Relaxed surfaces of Lu2Ru2Al (C2/c)

Miller indices refer to the conventional cell with roughly a = 9.8 Å, b = 5.5 Å, c = 7.6 Å, beta = 105.0°. A slab's termination, or an adsorbate's site, needn't be the most stable one. Unless it was free, the lattice is the bulk crystal's, which may come from another functional.

A (11-1) slab with N added as an adsorbate (4 Al, 8 Lu, 1 N and 8 Ru atoms), relaxed in RPBE with the first 10 atoms held:
21
Lattice="5.6878 0 0 1.351 8.3179 0 0 0 22.6215" pbc="T T F"
Al 2.238 6.574 6.493
Lu 2.13 3.368 6.615
Ru 0.803 0.671 7.071
Lu 5.077 7.892 7.289
Ru 3.874 5.23 7.819
Ru 6.382 5.266 8.036
Lu 5.004 2.617 8.569
Ru 2.269 1.531 8.858
Al 2.369 4.05 9.54
Lu 2.292 7.267 9.452
Al 3.7 0.468 10.674
Lu 5.174 5.529 10.657
Ru 3.93 2.978 11.27
Lu 0.968 1.806 11.457
Ru 6.692 7.523 12.128
Ru 3.507 7.554 12.291
Lu 2.359 4.883 12.805
Ru 5.344 3.674 13.243
N 1.403 2.887 13.479
Al 5.146 6.16 13.59
Lu 3.225 1.607 13.654

A (11-1) slab with N added as an adsorbate (4 Al, 8 Lu, 1 N and 8 Ru atoms), relaxed in RPBE with the first 10 atoms held:
21
Lattice="5.6878 0 0 1.351 8.3179 0 0 0 22.6215" pbc="T T F"
Al 2.238 6.574 6.493
Lu 2.13 3.368 6.615
Ru 0.803 0.671 7.071
Lu 5.077 7.892 7.289
Ru 3.874 5.23 7.819
Ru 6.382 5.266 8.036
Lu 5.004 2.617 8.569
Ru 2.269 1.531 8.858
Al 2.369 4.05 9.54
Lu 2.292 7.267 9.452
Lu 5.139 5.553 10.514
Al 3.728 0.406 10.696
Ru 3.892 2.928 11.257
Lu 1.164 1.976 11.52
Ru 6.631 7.343 12.241
Ru 3.632 7.632 12.525
Ru 5.396 4.2 12.823
Lu 2.476 4.947 12.778
N 0.727 0.384 13.057
Lu 4.424 1.345 13.56
Al 5.144 6.334 13.982

A (11-1) slab (4 Al, 8 Lu and 8 Ru atoms), relaxed in RPBE with the first 10 atoms held:
20
Lattice="5.6878 0 0 1.351 8.3179 0 0 0 22.6215" pbc="T T F"
Al 2.238 6.574 6.493
Lu 2.13 3.368 6.615
Ru 0.803 0.671 7.071
Lu 5.077 7.892 7.289
Ru 3.874 5.23 7.819
Ru 6.382 5.266 8.036
Lu 5.004 2.617 8.569
Ru 2.269 1.531 8.858
Al 2.369 4.05 9.54
Lu 2.292 7.267 9.452
Al 3.751 0.409 10.585
Lu 5.176 5.504 10.667
Ru 3.85 2.929 11.266
Lu 1.114 1.843 11.557
Ru 6.78 7.507 12.079
Ru 3.596 7.552 12.314
Lu 2.389 4.885 12.835
Ru 5.307 3.779 13.064
Lu 3.988 1.086 13.514
Al 5.237 6.199 13.625
